Relaxed crystal structures

Na3NiF6 (P21/c), relaxed in r2SCAN+U:
{"group": "P2_1/c", "cell": {"a": 5.372, "b": 5.738, "c": 9.265, "beta": 123.85}, "sites": [["Na", "2a", 0, 0, 0], ["Na", "4e", 0.2173, 0.0657, 0.7431], ["Ni", "2d", 0.5, 0, 0.5], ["F", "4e", 0.1804, 0.1722, 0.4568], ["F", "4e", 0.2423, 0.7171, 0.4206], ["F", "4e", 0.3982, 0.0557, 0.2803]]}

ZnNi3Mn5F18 (P321), relaxed in r2SCAN+U:
{"group": "P321", "cell": {"a": 9.053, "c": 4.581}, "sites": [["Zn", "1a", 0, 0, 0], ["Ni", "3e", 0.3499, 0, 0], ["Mn", "3f", 0.6916, 0, 0.5], ["Mn", "2d", "1/3", "2/3", 0.5076], ["F", "6g", 0.2208, 0.0954, 0.2279], ["F", "6g", 0.5614, 0.1043, 0.2499], ["F", "6g", 0.2082, 0.4397, 0.2593]]}

ZnNi4Mn7F24 (P312), relaxed in r2SCAN+U:
{"group": "P312", "cell": {"a": 10.543, "c": 4.508}, "sites": [["Zn", "1c", "1/3", "2/3", 0], ["Ni", "1a", 0, 0, 0], ["Ni", "3j", 0.5046, 0.4954, 0], ["Mn", "1f", "2/3", "1/3", 0.5], ["Mn", "3k", 0.1763, 0.8237, 0.5], ["Mn", "3k", 0.8377, 0.1623, 0.5], ["F", "6l", 0.1584, 0.9921, 0.2508], ["F", "6l", 0.4922, 0.6551, 0.2301], ["F", "6l", 0.6653, 0.5022, 0.2498], ["F", "6l", 0.3424, 0.3425, 0.2579]]}

CdNi4Mn7F24 (P312), relaxed in r2SCAN+U:
{"group": "P312", "cell": {"a": 10.583, "c": 4.602}, "sites": [["Ni", "1c", "1/3", "2/3", 0], ["Cd", "1a", 0, 0, 0], ["Ni", "3j", 0.5044, 0.4956, 0], ["Mn", "1f", "2/3", "1/3", 0.5], ["Mn", "3k", 0.1813, 0.8187, 0.5], ["Mn", "3k", 0.8339, 0.1661, 0.5], ["F", "6l", 0.1722, 0.9901, 0.2668], ["F", "6l", 0.488, 0.6532, 0.2269], ["F", "6l", 0.6627, 0.4991, 0.2499], ["F", "6l", 0.3444, 0.3445, 0.2576]]}

CdNi4Mn7F24 (P312), relaxed in HSE06:
{"group": "P312", "cell": {"a": 10.579, "c": 4.648}, "sites": [["Ni", "1c", "1/3", "2/3", 0], ["Cd", "1a", 0, 0, 0], ["Ni", "3j", 0.5045, 0.4955, 0], ["Mn", "1f", "2/3", "1/3", 0.5], ["Mn", "3k", 0.1812, 0.8188, 0.5], ["Mn", "3k", 0.8334, 0.1666, 0.5], ["F", "6l", 0.1724, 0.991, 0.2697], ["F", "6l", 0.4898, 0.6553, 0.2238], ["F", "6l", 0.662, 0.4986, 0.2518], ["F", "6l", 0.3454, 0.3452, 0.26]]}

CdNi3Mn6F20 (P2), relaxed in r2SCAN+U:
{"group": "P2", "cell": {"a": 5.372, "b": 15.273, "c": 4.565, "beta": 90.81}, "sites": [["Cd", "1b", 0, 0, 0.5], ["Mn", "1c", 0.5, 0.1117, 0], ["Mn", "1a", 0, 0.2129, 0], ["Ni", "1d", 0.5, 0.3126, 0.5], ["Mn", "1a", 0, 0.4076, 0], ["Mn", "1c", 0.5, 0.5163, 0], ["Ni", "1b", 0, 0.5992, 0.5], ["Ni", "1d", 0.5, 0.7042, 0.5], ["Mn", "1a", 0, 0.7838, 0], ["Mn", "1c", 0.5, 0.8991, 0], ["F", "2e", 0.3458, 0.0046, 0.2357], ["F", "2e", 0.8351, 0.1103, 0.2357], ["F", "2e", 0.3396, 0.2159, 0.2494], ["F", "2e", 0.818, 0.3108, 0.2517], ["F", "2e", 0.3416, 0.4089, 0.246], ["F", "2e", 0.8383, 0.5098, 0.2425], ["F", "2e", 0.3213, 0.6085, 0.2718], ["F", "2e", 0.8203, 0.6939, 0.2727], ["F", "2e", 0.3385, 0.7948, 0.2453], ["F", "2e", 0.8365, 0.8908, 0.233]]}

CdNi4Mn7F24 (Cmm2), relaxed in r2SCAN+U:
{"group": "Cmm2", "cell": {"a": 6.843, "b": 6.832, "c": 19.493}, "sites": [["Ni", "2a", 0, 0, 0], ["Cd", "2a", 0, 0, 0.1701], ["Mn", "2a", 0, 0, 0.3395], ["Ni", "2a", 0, 0, 0.5047], ["Mn", "2a", 0, 0, 0.67], ["Mn", "2a", 0, 0, 0.8349], ["Mn", "2b", 0, 0.5, 0.084], ["Ni", "2b", 0, 0.5, 0.256], ["Mn", "2b", 0, 0.5, 0.4218], ["Mn", "2b", 0, 0.5, 0.587], ["Ni", "2b", 0, 0.5, 0.7526], ["Mn", "2b", 0, 0.5, 0.9184], ["F", "4d", 0.2952, 0, 0.001], ["F", "4d", 0.318, 0, 0.1737], ["F", "4d", 0.3083, 0, 0.3353], ["F", "4d", 0.2951, 0, 0.5045], ["F", "4d", 0.3084, 0, 0.6735], ["F", "4d", 0.3085, 0, 0.8318], ["F", "4e", 0, 0.1948, 0.0778], ["F", "4e", 0, 0.2082, 0.2584], ["F", "4e", 0, 0.1918, 0.4258], ["F", "4e", 0, 0.1917, 0.5837], ["F", "4e", 0, 0.2049, 0.7525], ["F", "4e", 0, 0.1918, 0.9212]]}

CdNi4Mn7F24 (P2), relaxed in r2SCAN+U:
{"group": "P2", "cell": {"a": 4.804, "b": 17.456, "c": 5.342, "beta": 90.12}, "sites": [["Ni", "1a", 0, 0.0567, 0], ["Cd", "1d", 0.5, 0.1208, 0.5], ["Mn", "1c", 0.5, 0.2299, 0], ["Ni", "1b", 0, 0.2933, 0.5], ["Mn", "1a", 0, 0.3964, 0], ["Mn", "1d", 0.5, 0.4558, 0.5], ["Ni", "1c", 0.5, 0.5601, 0], ["Mn", "1b", 0, 0.6213, 0.5], ["Mn", "1a", 0, 0.7269, 0], ["Ni", "1d", 0.5, 0.7878, 0.5], ["Mn", "1c", 0.5, 0.8931, 0], ["Mn", "1b", 0, 0.9501, 0.5], ["F", "2e", 0.2184, 0.0408, 0.6858], ["F", "2e", 0.2558, 0.1355, 0.1464], ["F", "2e", 0.744, 0.2187, 0.3338], ["F", "2e", 0.7718, 0.3056, 0.8163], ["F", "2e", 0.2261, 0.3781, 0.6648], ["F", "2e", 0.273, 0.475, 0.164], ["F", "2e", 0.726, 0.5466, 0.3171], ["F", "2e", 0.7614, 0.6348, 0.8378], ["F", "2e", 0.2386, 0.7134, 0.6623], ["F", "2e", 0.2731, 0.8021, 0.1831], ["F", "2e", 0.7267, 0.8727, 0.335], ["F", "2e", 0.7694, 0.9718, 0.8343]]}
